Relaxed structures: Pbca ZnSb(010) on I-42d CuGaS2(103)

2 cells of ZnSb(010) on 2 of CuGaS2(103), with [101] along [3-1-1]; the film is strained by +4.1% and −3.3% in the plane and −0.2% along its normal. The learned potential PET-MAD placed the film on the substrate, for up to three pairs of terminations. DFT then relaxed up to 6 Å on each side of the interface, with the rest of the substrate held and the rest of the film rigid, and the same atoms of each slab alone.

The interface (32 Cu, 32 Ga, 64 S, 48 Sb and 48 Zn atoms), relaxed in r2SCAN+rVV10:
224
Lattice="2.6528 9.5236 0 -10.611 0 0 0 0 60.48" pbc="T T F"
S -6.935 8.848 7.623
S -1.63 8.848 7.623
Cu -8.079 0.661 8.25
Cu -2.773 0.661 8.25
S -6.723 5.256 8.241
S -1.418 5.256 8.241
Cu -5.733 7.234 8.643
Cu -0.427 7.234 8.643
Ga -5.716 3.707 9.327
Ga -0.41 3.707 9.327
S -6.577 1.616 9.409
S -1.271 1.616 9.409
Ga -7.889 9.225 9.599
Ga -2.584 9.225 9.599
S -3.973 7.414 10.03
S 1.332 7.414 10.03
Cu -7.764 5.596 10.236
Cu -2.459 5.596 10.236
S -9.286 3.845 10.767
S -3.98 3.845 10.767
Cu -8.031 1.969 11.168
Cu -2.725 1.969 11.168
S -9.305 0.111 11.516
S -4 0.111 11.516
Ga -5.286 7.828 11.853
Ga 0.02 7.828 11.853
S -6.65 6.007 12.215
S -1.345 6.007 12.215
Ga -5.303 4.203 12.62
Ga 0.003 4.203 12.62
S -6.632 2.358 12.963
S -1.326 2.358 12.963
Cu -5.306 0.533 13.329
Cu 0 0.533 13.329
S -3.977 8.23 13.693
S 1.329 8.23 13.693
Cu -7.958 6.403 14.057
Cu -2.653 6.403 14.057
S -9.285 4.579 14.423
S -3.979 4.579 14.423
Ga -7.958 2.75 14.786
Ga -2.653 2.75 14.786
S -9.287 0.923 15.15
S -3.982 0.923 15.15
Ga -5.306 8.62 15.514
Ga 0 8.62 15.514
S -6.632 6.791 15.877
S -1.326 6.791 15.877
Cu -5.305 4.967 16.243
Cu 0 4.967 16.243
S -6.629 3.14 16.607
S -1.324 3.14 16.607
Cu -5.306 1.313 16.972
Cu 0 1.313 16.972
S -3.979 9.012 17.337
S 1.326 9.012 17.337
Ga -7.958 7.183 17.7
Ga -2.653 7.183 17.7
S -3.982 5.357 18.064
S 1.324 5.357 18.064
Ga -7.958 3.53 18.429
Ga -2.653 3.53 18.429
S -9.285 1.701 18.791
S -3.979 1.701 18.791
Cu -5.306 9.4 19.157
Cu 0 9.4 19.157
S -6.629 7.573 19.521
S -1.324 7.573 19.521
Cu -5.306 5.747 19.886
Cu 0 5.747 19.886
S -6.632 3.922 20.251
S -1.326 3.922 20.251
Ga -5.306 2.093 20.614
Ga 0 2.093 20.614
S -6.634 0.267 20.979
S -1.329 0.267 20.979
Ga -7.958 7.963 21.343
Ga -2.653 7.963 21.343
S -3.979 6.135 21.706
S 1.326 6.135 21.706
Cu -7.958 4.31 22.071
Cu -2.653 4.31 22.071
S -9.282 2.483 22.436
S -3.977 2.483 22.436
Cu -7.958 0.657 22.8
Cu -2.653 0.657 22.8
S -6.632 8.356 23.166
S -1.326 8.356 23.166
Ga -5.306 6.527 23.529
Ga 0 6.527 23.529
S -6.634 4.7 23.893
S -1.329 4.7 23.893
Ga -5.306 2.873 24.257
Ga 0 2.873 24.257
S -6.632 1.045 24.62
S -1.326 1.045 24.62
Cu -7.987 8.728 24.96
Cu -2.674 8.717 24.984
S -4.003 6.91 25.414
S 1.335 6.9 25.36
Cu -2.672 5.085 25.697
Cu -7.878 5.125 25.778
S -9.242 3.294 26.036
S -4.013 3.28 26.095
Ga -2.739 1.414 26.381
Ga -7.951 1.451 26.423
S -6.58 9.102 26.713
S -1.352 9.086 26.813
Ga 0.04 7.288 27.21
Ga -5.279 7.321 27.309
S -1.374 5.521 27.524
S -6.619 5.498 27.658
Cu -0.034 3.694 27.783
S -1.306 1.829 28.048
Cu -5.252 3.706 28.003
S -6.585 1.834 28.219
Cu 2.434 9.377 28.297
Cu -2.703 9.455 28.62
S 1.254 7.629 29.087
S -3.983 7.697 29.292
Ga -8.027 5.799 29.484
S -9.405 3.964 29.642
Ga -2.359 5.942 29.558
S -3.806 4.128 29.758
Ga -8.101 2.145 29.887
S -9.488 0.313 30.074
Ga -2.335 2.251 30.051
S -4.008 0.724 30.321
Zn -5.195 8.624 31.255
Zn -0.451 1.219 31.489
Sb -0.786 6.256 31.726
Zn -4.509 4.829 31.893
Zn -1.134 3.619 31.965
Sb -7.205 5.426 32.062
Sb -7.061 1.679 32.251
Sb -3.34 0.207 32.631
Sb -3.089 6.545 33.322
Sb -6.632 7.838 33.328
Zn 1.108 4.796 33.396
Sb -9.574 2.12 33.523
Sb -3.157 2.894 33.548
Zn -3.202 9.142 33.548
Zn 1.713 9.051 33.523
Zn -5.772 3.436 33.657
Zn -2.366 5.789 35.748
Zn -5.98 7.109 35.773
Zn -8.989 1.056 35.871
Zn -2.083 2.366 35.892
Sb 0.413 5.536 35.912
Sb 0.391 9.2 35.924
Sb -6.231 0.726 35.957
Sb -6.297 4.441 35.992
Sb 0.105 3.026 37.224
Sb -3.874 7.788 37.224
Sb -3.797 4.105 37.262
Sb -7.776 8.867 37.262
Zn -4.03 1.406 37.409
Zn -7.706 2.701 37.393
Zn -8.009 6.168 37.409
Zn -1.074 7.463 37.393
Zn -0.717 3.788 39.635
Zn -4.696 8.55 39.635
Zn -0.409 0.32 39.651
Zn -4.388 5.081 39.651
Sb -3.211 0.642 39.824
Sb -7.116 1.727 39.783
Sb -7.19 5.403 39.824
Sb -0.484 6.488 39.783
Sb -9.59 2.046 41.099
Sb -2.886 3.134 41.066
Sb -2.958 6.808 41.099
Sb -6.865 7.896 41.066
Zn -5.683 3.457 41.231
Zn 1.256 4.747 41.248
Zn 0.949 8.218 41.231
Zn -2.723 9.508 41.248
Zn -9.002 1.075 43.492
Zn -2.054 2.364 43.472
Zn -2.37 5.836 43.492
Zn -6.033 7.125 43.472
Sb -6.272 4.428 43.623
Sb 0.36 9.19 43.623
Sb -6.201 0.757 43.655
Sb 0.43 5.519 43.655
Sb 0.105 3.026 44.9
Sb -3.797 4.105 44.938
Sb -3.874 7.788 44.9
Sb -7.776 8.867 44.938
Zn -4.03 1.406 45.084
Zn -7.706 2.701 45.068
Zn -8.009 6.168 45.084
Zn -1.074 7.463 45.068
Zn -0.409 0.32 47.326
Zn -0.717 3.788 47.311
Zn -4.388 5.081 47.326
Zn -4.696 8.55 47.311
Sb -3.211 0.642 47.499
Sb -7.116 1.727 47.459
Sb -7.19 5.403 47.499
Sb -0.484 6.488 47.459
Sb -9.616 2.067 48.742
Sb -2.902 3.15 48.719
Sb -2.985 6.828 48.742
Sb -6.881 7.912 48.719
Zn -5.411 0.005 48.934
Zn -5.692 3.477 48.914
Zn 1.221 4.767 48.934
Zn 0.94 8.239 48.914
Zn -9.386 0.965 51.13
Zn -1.879 2.674 51.146
Zn -2.754 5.726 51.13
Zn -5.858 7.436 51.146
Sb -6.447 0.686 51.298
Sb -6.151 4.608 51.278
Sb 0.185 5.448 51.298
Sb 0.481 9.37 51.278
Zn -4.138 1.714 51.865
Zn -7.999 2.918 51.903
Zn -8.117 6.476 51.865
Zn -1.367 7.68 51.903
Sb 0.132 3.08 52.849
Sb -3.847 7.842 52.849
Sb -3.834 4.109 52.895
Sb -7.813 8.871 52.895

The strained slab of Pbca ZnSb(010) alone (48 Sb and 48 Zn atoms), relaxed in r2SCAN+rVV10:
96
Lattice="2.6528 9.5236 0 -10.611 0 0 0 0 34.56" pbc="T T F"
Sb -7.138 1.71 6.702
Sb -0.506 6.472 6.703
Sb -3.146 0.693 6.782
Sb -7.125 5.455 6.782
Zn -0.648 0.499 7.696
Zn -0.786 4.059 7.695
Zn -4.627 5.261 7.696
Zn -4.765 8.82 7.695
Sb -9.423 2.211 8.336
Sb -3.074 3.055 8.337
Sb -2.791 6.972 8.336
Sb -7.053 7.817 8.337
Zn -5.174 0.299 8.462
Zn -6.068 3.333 8.467
Zn -9.153 5.061 8.461
Zn 0.566 8.094 8.467
Zn -8.984 1.08 10.716
Zn -2.074 2.358 10.714
Zn -2.352 5.842 10.716
Zn -6.053 7.12 10.714
Sb -6.183 0.749 10.913
Sb -6.263 4.416 10.884
Sb 0.449 5.511 10.913
Sb 0.369 9.177 10.884
Sb 0.123 3.015 12.145
Sb -3.856 7.777 12.145
Sb -3.779 4.094 12.183
Sb -7.758 8.856 12.183
Zn -4.012 1.395 12.329
Zn -7.688 2.69 12.313
Zn -7.991 6.156 12.329
Zn -1.056 7.452 12.313
Zn -0.391 0.308 14.572
Zn -0.699 3.776 14.556
Zn -4.37 5.07 14.572
Zn -4.678 8.538 14.556
Sb -3.193 0.63 14.744
Sb -7.098 1.715 14.704
Sb -7.172 5.392 14.744
Sb -0.466 6.477 14.704
Sb -9.572 2.035 16.02
Sb -2.868 3.123 15.987
Sb -2.94 6.797 16.02
Sb -6.847 7.885 15.987
Zn -5.665 3.445 16.151
Zn 1.274 4.735 16.169
Zn 0.967 8.207 16.151
Zn -2.705 9.497 16.169
Zn -8.984 1.063 18.412
Zn -2.035 2.352 18.392
Zn -2.352 5.825 18.412
Zn -6.014 7.114 18.392
Sb -6.254 4.417 18.544
Sb 0.378 9.178 18.544
Sb -6.183 0.746 18.576
Sb 0.449 5.507 18.576
Sb 0.123 3.015 19.821
Sb -3.856 7.777 19.821
Sb -3.779 4.094 19.859
Sb -7.758 8.856 19.859
Zn -4.012 1.395 20.005
Zn -7.688 2.69 19.989
Zn -7.991 6.156 20.005
Zn -1.056 7.452 19.989
Zn -0.391 0.308 22.247
Zn -0.699 3.776 22.232
Zn -4.37 5.07 22.247
Zn -4.678 8.538 22.232
Sb -3.193 0.63 22.42
Sb -7.098 1.715 22.379
Sb -7.172 5.392 22.42
Sb -0.466 6.477 22.379
Sb -2.884 3.139 23.64
Sb -6.863 7.901 23.64
Sb -9.598 2.055 23.663
Sb -2.966 6.817 23.663
Zn -5.674 3.466 23.835
Zn 0.958 8.228 23.835
Zn 1.239 4.756 23.854
Zn -2.74 9.518 23.854
Zn -9.367 0.953 26.05
Zn -1.861 2.663 26.067
Zn -2.736 5.715 26.05
Zn -5.84 7.425 26.067
Sb -6.428 0.674 26.219
Sb -6.132 4.597 26.199
Sb 0.204 5.436 26.219
Sb 0.499 9.359 26.199
Zn -4.12 1.703 26.786
Zn -7.98 2.907 26.823
Zn -8.099 6.465 26.786
Zn -1.349 7.668 26.823
Sb 0.151 3.069 27.769
Sb -3.816 4.097 27.816
Sb -3.829 7.831 27.769
Sb -7.795 8.859 27.816

The interface (32 Cu, 32 Ga, 64 S, 48 Sb and 48 Zn atoms), relaxed in r2SCAN+rVV10:
224
Lattice="2.6528 9.5236 0 -10.611 0 0 0 0 60.48" pbc="T T F"
S -6.769 0.803 7.531
S -1.463 0.803 7.531
S -3.984 6.67 8.35
S 1.322 6.67 8.35
Ga -3.12 8.774 8.546
Ga 2.185 8.774 8.546
S -9.267 3.039 9.257
S -3.961 3.039 9.257
Cu -7.781 1.152 9.497
Cu -2.476 1.152 9.497
Ga -8.309 5.022 9.452
Ga -3.004 5.022 9.452
S -6.655 8.917 9.983
S -1.349 8.917 9.983
Cu -5.209 7.101 10.257
Cu 0.097 7.101 10.257
S -6.535 5.278 10.776
S -1.229 5.278 10.776
Ga -5.304 3.321 11.056
Ga 0.002 3.321 11.056
S -6.664 1.549 11.464
S -1.358 1.549 11.464
Ga -7.932 9.28 11.834
Ga -2.627 9.28 11.834
S -3.982 7.458 12.177
S 1.323 7.458 12.177
Cu -7.978 5.607 12.529
Cu -2.672 5.607 12.529
S -9.297 3.783 12.913
S -3.991 3.783 12.913
Cu -7.958 1.97 13.288
Cu -2.653 1.97 13.288
S -9.285 0.145 13.654
S -3.979 0.145 13.654
Ga -5.306 7.84 14.017
Ga 0 7.84 14.017
S -6.634 6.013 14.381
S -1.329 6.013 14.381
Ga -5.306 4.187 14.745
Ga 0 4.187 14.745
S -6.632 2.358 15.108
S -1.326 2.358 15.108
Cu -5.306 0.533 15.474
Cu 0 0.533 15.474
S -3.977 8.23 15.838
S 1.329 8.23 15.838
Cu -7.958 6.403 16.202
Cu -2.653 6.403 16.202
S -9.285 4.579 16.568
S -3.979 4.579 16.568
Ga -7.958 2.75 16.931
Ga -2.653 2.75 16.931
S -9.287 0.923 17.295
S -3.982 0.923 17.295
Ga -5.306 8.62 17.659
Ga 0 8.62 17.659
S -6.632 6.791 18.022
S -1.326 6.791 18.022
Cu -5.305 4.967 18.388
Cu 0 4.967 18.388
S -6.629 3.14 18.752
S -1.324 3.14 18.752
Cu -5.306 1.313 19.116
Cu 0 1.313 19.116
S -3.979 9.012 19.482
S 1.326 9.012 19.482
Ga -7.958 7.183 19.845
Ga -2.653 7.183 19.845
S -3.982 5.357 20.209
S 1.324 5.357 20.209
Ga -7.958 3.53 20.573
Ga -2.653 3.53 20.573
S -9.285 1.701 20.936
S -3.979 1.701 20.936
Cu -5.306 9.4 21.302
Cu 0 9.4 21.302
S -6.629 7.573 21.666
S -1.324 7.573 21.666
Cu -5.306 5.747 22.031
Cu 0 5.747 22.031
S -6.632 3.922 22.396
S -1.326 3.922 22.396
Ga -5.306 2.093 22.759
Ga 0 2.093 22.759
S -6.634 0.267 23.123
S -1.329 0.267 23.123
Ga -7.958 7.963 23.488
Ga -2.653 7.963 23.488
S -3.979 6.135 23.851
S 1.326 6.135 23.851
Cu -7.958 4.31 24.216
Cu -2.653 4.31 24.216
S -9.282 2.483 24.581
S -3.977 2.483 24.581
Cu -7.958 0.657 24.945
Cu -2.653 0.657 24.945
S -6.605 8.339 25.303
S -1.327 8.351 25.319
Ga -5.277 6.512 25.736
Ga 0.037 6.536 25.706
S -1.3 4.703 26.002
S -6.671 4.721 26.091
Ga -5.324 2.903 26.376
Ga 0.005 2.881 26.409
S -1.287 1.004 26.703
S -6.617 1.055 26.71
Cu -7.932 8.71 27.146
Cu -2.729 8.7 27.107
S 1.335 6.921 27.536
S -3.931 6.84 27.585
Cu -2.501 5.067 27.907
Cu -7.909 5.134 28.021
S -3.915 3.266 28.12
S -9.319 3.291 28.268
Ga -2.769 1.314 28.413
Ga -7.923 1.507 28.529
S -6.408 9.069 28.801
S -1.432 9.04 28.941
Ga 0.027 7.216 29.447
Ga -5.078 7.301 29.585
S -1.36 5.462 29.785
Cu -0.335 3.496 29.919
Cu -5.145 3.822 29.947
S -6.601 5.587 29.882
S -6.512 1.969 30.215
Cu 2.527 9.431 30.168
S -1.555 1.573 30.267
Cu -5.2 0.176 30.795
Zn 0.996 7.77 31.551
Zn -3.3 1.398 31.975
Sb -3.472 4.079 32.03
Zn -7.461 6.114 32.005
Sb -3.597 7.564 31.98
Zn -7.324 2.848 32.158
Sb 0.614 3.139 32.31
Sb -7.251 8.906 32.487
Sb -5.75 0.644 33.326
Sb 0.833 5.676 33.445
Zn -1.884 5.906 33.355
Sb -5.774 4.41 33.606
Zn -8.445 1.202 33.707
Zn -1.654 2.57 33.659
Zn -5.609 7.111 33.676
Sb 0.813 9.322 33.715
Zn -8.849 4.817 35.819
Zn -2.178 9.458 35.783
Sb -2.468 6.784 35.939
Zn -5.189 3.427 35.956
Zn 1.475 8.168 35.963
Sb -9.105 2.095 36.071
Sb -2.407 3.165 36.113
Sb -6.357 7.891 36.097
Sb -2.728 0.654 37.321
Sb -6.707 5.415 37.321
Sb -6.631 1.733 37.359
Sb 0.001 6.495 37.359
Zn 0.072 0.328 37.489
Zn -0.232 3.795 37.505
Zn -3.907 5.09 37.489
Zn -4.211 8.557 37.505
Zn -3.55 1.415 39.732
Zn -7.221 2.709 39.747
Zn -7.53 6.177 39.732
Zn -0.589 7.471 39.747
Sb 0.588 3.031 39.92
Sb -3.317 4.116 39.88
Sb -3.391 7.793 39.92
Sb -7.296 8.878 39.88
Sb -5.719 0.762 41.163
Sb -5.791 4.436 41.196
Sb 0.913 5.523 41.163
Sb 0.841 9.197 41.196
Zn -8.516 1.084 41.327
Zn -1.577 2.374 41.345
Zn -1.884 5.846 41.327
Zn -5.556 7.136 41.345
Zn -5.203 3.464 43.588
Zn -8.866 4.753 43.568
Zn 1.429 8.226 43.588
Zn -2.234 9.514 43.568
Sb -9.105 2.055 43.72
Sb -2.473 6.817 43.72
Sb -2.403 3.146 43.752
Sb -6.382 7.908 43.752
Sb -2.728 0.654 44.996
Sb -6.631 1.733 45.034
Sb -6.707 5.415 44.996
Sb 0.001 6.495 45.034
Zn 0.072 0.328 45.165
Zn -0.232 3.795 45.181
Zn -3.907 5.09 45.165
Zn -4.211 8.557 45.181
Zn -3.55 1.415 47.407
Zn -7.221 2.709 47.423
Zn -7.53 6.177 47.407
Zn -0.589 7.471 47.423
Sb 0.588 3.031 47.596
Sb -3.317 4.116 47.555
Sb -3.391 7.793 47.596
Sb -7.296 8.878 47.555
Sb -5.735 0.778 48.816
Sb -5.818 4.456 48.839
Sb 0.896 5.54 48.816
Sb 0.814 9.218 48.839
Zn -8.525 1.105 49.011
Zn -1.612 2.395 49.03
Zn -1.893 5.866 49.011
Zn -5.591 7.156 49.03
Zn -4.712 0.302 51.243
Zn -5.587 3.354 51.226
Zn -8.691 5.064 51.243
Zn 1.045 8.116 51.226
Sb -8.984 2.236 51.374
Sb -2.648 3.075 51.395
Sb -2.352 6.997 51.374
Sb -6.627 7.837 51.395
Zn -0.221 0.545 51.999
Zn -0.339 4.104 51.962
Zn -4.2 5.307 51.999
Zn -4.318 8.865 51.962
Sb -2.701 0.708 52.945
Sb -6.68 5.47 52.945
Sb -6.667 1.736 52.991
Sb -0.035 6.498 52.991
